Relaxed surfaces of BaPdIn (Pbcm)

Miller indices refer to the conventional cell with roughly a = 6.4 Å, b = 8.3 Å, c = 6.5 Å. A slab's termination, or an adsorbate's site, needn't be the most stable one. Unless it was free, the lattice is the bulk crystal's, which may come from another functional.

A (100) slab with CO added as an adsorbate (8 Ba, 1 C, 8 In, 1 O and 8 Pd atoms), relaxed in RPBE with the first 14 atoms held:
26
Lattice="6.6738 0 0 0 8.3929 0 0 0 26.7286" pbc="T T F"
Ba 1.668 0.604 6.738
Ba 5.005 3.593 6.738
Pd 5.005 0.265 8.008
Pd 1.668 3.931 8.008
In 0 6.295 8.315
In 3.337 6.295 8.315
In 0 2.098 9.542
In 3.337 2.098 9.542
Pd 5.005 4.418 9.779
Pd 1.668 8.171 9.779
Ba 1.668 4.895 11.183
Ba 5.005 7.694 11.183
Ba 1.668 0.698 13.045
Ba 5.005 3.498 13.045
Pd 4.88 0.149 14.442
Pd 1.623 3.946 14.474
In 3.266 6.258 14.756
In 6.671 6.329 14.781
In 6.623 1.972 15.823
In 3.353 2.071 15.849
Pd 4.993 4.393 16.183
Pd 1.731 8.147 16.572
Ba 1.576 4.585 17.56
Ba 4.944 7.702 17.651
C 1.519 7.549 18.391
O 0.71 7.085 19.187

A (100) slab with CO added as an adsorbate (8 Ba, 1 C, 8 In, 1 O and 8 Pd atoms), relaxed in RPBE with the first 14 atoms held:
26
Lattice="6.6738 0 0 0 8.3929 0 0 0 26.7286" pbc="T T F"
Ba 1.668 0.604 6.738
Ba 5.005 3.593 6.738
Pd 5.005 0.265 8.008
Pd 1.668 3.931 8.008
In 0 6.295 8.315
In 3.337 6.295 8.315
In 0 2.098 9.542
In 3.337 2.098 9.542
Pd 5.005 4.418 9.779
Pd 1.668 8.171 9.779
Ba 1.668 4.895 11.183
Ba 5.005 7.694 11.183
Ba 1.668 0.698 13.045
Ba 5.005 3.498 13.045
Pd 5.005 0.135 14.428
Pd 1.668 3.938 14.446
In 0.056 6.296 14.809
In 3.281 6.296 14.809
In 3.35 2.001 15.814
In 6.66 2.001 15.814
Pd 5.005 4.366 16.174
Pd 1.668 8.096 16.711
Ba 1.668 4.544 17.567
Ba 5.005 7.726 17.589
C 1.668 7.521 18.525
O 1.668 6.831 19.519

A (100) slab (8 Ba, 8 In and 8 Pd atoms), relaxed in RPBE with the first 14 atoms held:
24
Lattice="6.6738 0 0 0 8.3929 0 0 0 26.7286" pbc="T T F"
Ba 1.668 0.604 6.738
Ba 5.005 3.593 6.738
Pd 5.005 0.265 8.008
Pd 1.668 3.931 8.008
In 0 6.295 8.315
In 3.337 6.295 8.315
In 0 2.098 9.542
In 3.337 2.098 9.542
Pd 5.005 4.418 9.779
Pd 1.668 8.171 9.779
Ba 1.668 4.895 11.183
Ba 5.005 7.694 11.183
Ba 1.668 0.698 13.045
Ba 5.005 3.498 13.045
Pd 5.022 0.239 14.445
Pd 1.687 3.997 14.442
In 0.009 6.303 14.709
In 3.354 6.313 14.709
In 0.015 2.125 15.901
In 3.345 2.113 15.902
Pd 5.011 4.474 16.236
Pd 1.677 8.148 16.223
Ba 1.689 4.819 17.489
Ba 5.027 7.821 17.486

A (100) slab (8 Ba, 8 In and 8 Pd atoms), relaxed in r2SCAN:
24
Lattice="6.4576 0 0 0 8.2458 0 0 0 26.5908" pbc="T T F"
Ba 1.614 0.55 7.947
Ba 4.843 3.573 7.947
Pd 4.843 0.227 9.271
Pd 1.614 3.896 9.271
In 0 6.184 9.598
In 3.229 6.184 9.598
In 0 2.061 10.718
In 3.229 2.061 10.718
Pd 4.843 4.322 10.976
Pd 1.614 8.046 10.976
Ba 1.614 4.768 12.412
Ba 4.843 7.601 12.412
Ba 1.614 0.645 14.179
Ba 4.843 3.478 14.179
Pd 4.843 0.199 15.615
Pd 1.614 3.924 15.615
In 0 6.184 15.873
In 3.229 6.184 15.873
In 0 2.061 16.993
In 3.229 2.061 16.993
Pd 4.843 4.35 17.32
Pd 1.614 8.019 17.32
Ba 1.614 4.673 18.643
Ba 4.843 7.696 18.643

A (210) slab (16 Ba, 16 In and 16 Pd atoms), relaxed in r2SCAN:
48
Lattice="6.4576 0 0 0 17.6483 0 0 0 28.3114" pbc="T T F"
Ba 1.614 12.554 7.889
In 3.267 9.566 8.471
In 6.419 9.566 8.471
Pd 4.843 11.803 9.016
Ba 4.843 15.247 8.956
Pd 4.843 7.543 9.458
Pd 1.614 15.028 10.301
Ba 1.614 7.123 10.469
Pd 1.614 10.615 10.52
Ba 1.614 2.388 10.806
In 0.011 12.827 11.072
In 3.218 12.827 11.072
In 0.016 17.03 11.45
In 3.213 17.03 11.45
Ba 4.843 9.645 11.681
Ba 4.843 5.136 11.822
Pd 4.843 1.603 11.997
Pd 4.843 14.843 12.085
Pd 1.614 5.078 13.155
Pd 1.614 0.661 13.388
Ba 1.614 14.731 13.629
Ba 1.614 10.248 13.753
In 3.245 2.868 13.97
In 6.441 2.868 13.97
In 0.016 7.075 14.341
In 3.213 7.075 14.341
Ba 4.843 17.343 14.558
Ba 4.843 12.86 14.683
Pd 4.843 9.282 14.923
Pd 4.843 4.865 15.156
Pd 1.614 12.748 16.226
Pd 1.614 8.34 16.314
Ba 1.614 4.807 16.489
Ba 1.614 0.298 16.631
In 3.245 10.561 16.861
In 6.442 10.561 16.861
In 3.24 14.765 17.239
In 6.446 14.765 17.239
Ba 4.843 7.555 17.505
Ba 4.843 2.82 17.843
Pd 4.843 16.976 17.791
Pd 4.843 12.564 18.01
Pd 1.614 2.4 18.854
Pd 1.614 15.788 19.296
Ba 1.614 12.345 19.355
In 0.038 0.377 19.84
In 3.191 0.377 19.84
Ba 4.843 15.037 20.423

A (011) slab (12 Ba, 12 In and 12 Pd atoms), relaxed in r2SCAN:
36
Lattice="6.2842 0 0 0 10.4734 0 0 0 29.3903" pbc="T T F"
Ba 1.033 2.626 7.751
In 3.055 10.237 8.247
In 4.028 5.015 8.287
Ba 1.06 7.159 8.274
Pd 4.168 7.776 8.584
Pd 4.068 2.323 8.794
Pd 2.375 4.302 10.542
Ba 5.593 9.999 10.498
In 2.555 1.535 10.938
In 3.693 6.737 10.953
Pd 2.441 9.236 10.974
Ba 5.511 3.636 11.301
Ba 0.848 6.786 12.924
In 2.542 3.626 13.315
Pd 3.989 1.174 13.361
In 3.789 8.859 13.43
Pd 3.957 6.088 13.622
Ba 0.908 0.421 13.937
Ba 5.377 3.561 15.453
Pd 2.327 8.367 15.768
Pd 2.296 2.808 16.029
In 2.495 5.596 15.96
In 3.742 0.356 16.075
Ba 5.436 7.669 16.467
Ba 0.773 0.345 18.089
Pd 3.843 5.219 18.416
In 2.592 7.718 18.437
In 3.729 2.447 18.453
Pd 3.909 10.153 18.848
Ba 0.691 4.456 18.892
Pd 2.217 1.658 20.597
Pd 2.116 6.679 20.806
In 3.229 4.218 21.143
Ba 5.224 7.295 21.116
In 2.256 9.44 21.103
Ba 5.252 1.356 21.64
